Relaxed structures: Ag9In4 with Ga on 3 of 16 In sites

The cell and atoms relaxed within their starting symmetry. The learned potential PET-MAD chose the sites of any additives.

The crystal (Ag36Ga3In13), relaxed in r2SCAN:
{"group": "R3m", "cell": {"a": 13.972, "c": 17.041}, "sites": [["Ag", "3a", 0, 0, 0.177], ["Ag", "3a", 0, 0, 0.6677], ["Ag", "3a", 0, 0, 0.8932], ["Ag", "9b", 0.0703, 0.1405, 0.0372], ["Ag", "9b", 0.0928, 0.5464, 0.0529], ["Ag", "9b", 0.0951, 0.5475, 0.5464], ["Ag", "9b", 0.1031, 0.5516, 0.3546], ["Ag", "9b", 0.1949, 0.0975, 0.2778], ["Ag", "9b", 0.2123, 0.4247, 0.784], ["Ag", "9b", 0.2167, 0.4334, 0.283], ["Ag", "9b", 0.2202, 0.4405, 0.6095], ["Ag", "9b", 0.2216, 0.4432, 0.1102], ["Ag", "18c", 0.0135, 0.3724, 0.1825], ["Ga", "9b", 0.0722, 0.1444, 0.5356], ["In", "3a", 0, 0, 0.3753], ["In", "9b", 0.1016, 0.5508, 0.8631], ["In", "9b", 0.1834, 0.0917, 0.7799], ["In", "18c", 0.0119, 0.3671, 0.6816]]}
